Relaxed point defects in ScYSb (P4/nmm)

Each is one defect in a periodic cell, named by the atoms that it adds and removes. Nearby atoms may have rearranged, and its site needn't be the most stable one. Unless it was free, the lattice is the bulk crystal's, which may come from another functional.

One Y vacancy (Sb16Sc16Y15, net moment 7.6 μB), relaxed in r2SCAN+rVV10:
47
Lattice="0 -8.6472 8.1621 -8.6472 0 8.1621 -17.2943 -17.2943 16.3242" pbc="T T T"
Y -5.408 -5.408 5.293
Y -1.074 -5.411 5.309
Y -5.411 -1.074 5.309
Sb -3.243 -3.243 5.992
Sc -5.405 -7.566 8.153
Sc -7.566 -5.405 8.153
Sb -9.724 -9.724 10.317
Sb -5.409 -9.724 10.317
Sb -9.724 -5.409 10.317
Y -7.566 -7.566 11.049
Y -14.058 -14.058 13.471
Y -9.725 -14.055 13.455
Y -14.055 -9.725 13.455
Y -9.722 -9.722 13.471
Sb -11.89 -11.89 14.154
Sb -7.566 -11.898 14.152
Sb -11.898 -7.566 14.152
Sb -7.566 -7.566 14.22
Sc -9.727 -16.213 16.315
Sc -11.896 -14.051 16.324
Sc -14.051 -11.896 16.324
Sc -9.728 -11.884 16.324
Sc -16.213 -9.727 16.315
Sc -11.884 -9.728 16.324
Sc -14.029 -16.213 16.365
Sc -16.213 -14.029 16.365
Sb -18.376 -18.376 18.484
Sb -14.051 -18.376 18.484
Sb -18.376 -14.051 18.484
Sb -14.051 -14.051 18.484
Y -11.87 -16.213 19.156
Y -16.213 -11.87 19.156
Y -11.89 -11.89 19.162
Y -18.372 -18.372 21.617
Sb -16.213 -20.529 22.314
Sb -20.529 -16.213 22.314
Sb -16.213 -16.213 22.322
Sc -18.398 -24.861 24.527
Sc -20.531 -22.698 24.486
Sc -22.698 -20.531 24.486
Sc -18.376 -20.543 24.486
Sc -24.861 -18.398 24.527
Sc -20.543 -18.376 24.486
Sb -22.703 -22.703 26.641
Y -20.557 -24.861 27.318
Y -24.861 -20.557 27.318
Y -20.537 -20.537 27.324

One Sc vacancy (Sb16Sc15Y16, net moment 3.3 μB), relaxed in r2SCAN+rVV10:
47
Lattice="0 -8.6472 8.1621 -8.6472 0 8.1621 -17.2943 -17.2943 16.3242" pbc="T T T"
Y -5.404 -5.39 5.329
Y -1.085 -5.397 5.299
Y -5.404 -1.043 5.292
Sb -3.246 -3.21 6.028
Sc -5.404 -7.566 8.162
Sc -1.089 -7.566 8.156
Sc -7.567 -5.404 8.162
Sc -5.404 -3.251 8.168
Sb -9.76 -9.724 10.296
Sb -5.404 -9.731 10.323
Sb -9.76 -5.408 10.296
Y -7.581 -7.566 10.995
Y -14.052 -14.09 13.454
Y -9.724 -14.044 13.462
Y -14.052 -9.743 13.491
Y -9.732 -9.736 13.462
Sb -7.597 -7.566 14.113
Sb -11.893 -11.922 14.19
Sb -7.563 -11.858 14.19
Sb -11.887 -7.566 14.163
Sc -9.72 -16.213 16.318
Sc -16.051 -14.214 16.324
Sc -12.052 -14.214 16.324
Sc -14.052 -11.882 16.33
Sc -9.728 -11.89 16.324
Sc -16.214 -9.729 16.324
Sc -11.889 -9.729 16.324
Sb -18.343 -18.372 18.458
Sb -14.052 -18.406 18.535
Sb -18.343 -14.055 18.458
Sb -14.052 -14.021 18.535
Y -16.175 -16.213 19.194
Y -11.928 -16.213 19.194
Y -16.221 -11.885 19.187
Y -11.882 -11.885 19.187
Y -18.371 -18.383 21.624
Sb -20.507 -16.213 22.275
Sb -16.216 -16.213 22.325
Sb -16.21 -20.569 22.352
Sc -20.536 -22.698 24.486
Sc -18.375 -20.537 24.486
Sc -24.699 -18.213 24.486
Sc -20.699 -18.213 24.486
Sb -22.699 -22.696 26.648
Y -20.522 -24.861 27.32
Y -24.868 -20.541 27.349
Y -20.529 -20.541 27.349

One Sb vacancy (Sb15Sc16Y16, net moment 4.1 μB), relaxed in r2SCAN+rVV10:
47
Lattice="0 -8.6472 8.1621 -8.6472 0 8.1621 -17.2943 -17.2943 16.3242" pbc="T T T"
Y -5.423 -5.423 5.301
Y -1.08 -5.405 5.306
Y -5.405 -1.08 5.306
Sb -3.243 -3.243 5.993
Sc -5.414 -7.566 8.167
Sc -7.566 -5.414 8.167
Sc -3.253 -5.406 8.157
Sc -5.406 -3.253 8.157
Sb -9.727 -9.727 10.33
Sb -5.405 -9.727 10.33
Sb -9.727 -5.405 10.33
Y -7.566 -7.566 11.022
Y -14.053 -14.053 13.468
Y -9.71 -14.07 13.463
Y -14.07 -9.71 13.463
Y -9.727 -9.727 13.468
Sb -11.89 -11.89 14.156
Sb -7.566 -11.899 14.162
Sb -11.899 -7.566 14.162
Sb -7.566 -7.566 14.177
Sc -14.051 -16.213 16.329
Sc -9.718 -16.213 16.329
Sc -16.213 -14.051 16.329
Sc -11.879 -14.054 16.319
Sc -14.054 -11.879 16.319
Sc -9.726 -11.9 16.319
Sc -16.213 -9.718 16.329
Sc -11.9 -9.726 16.319
Sb -18.382 -18.382 18.467
Sb -14.045 -18.382 18.467
Sb -18.382 -14.045 18.467
Sb -14.045 -14.045 18.467
Y -11.903 -16.213 19.186
Y -16.213 -11.903 19.186
Y -11.89 -11.89 19.179
Y -16.213 -16.213 19.25
Y -18.357 -18.357 21.625
Sb -16.213 -20.528 22.324
Sb -20.528 -16.213 22.324
Sc -18.376 -24.861 24.492
Sc -18.373 -20.526 24.481
Sc -24.861 -18.376 24.492
Sc -20.526 -18.373 24.481
Sb -22.7 -22.7 26.654
Y -20.524 -24.861 27.348
Y -24.861 -20.524 27.348
Y -20.537 -20.537 27.341
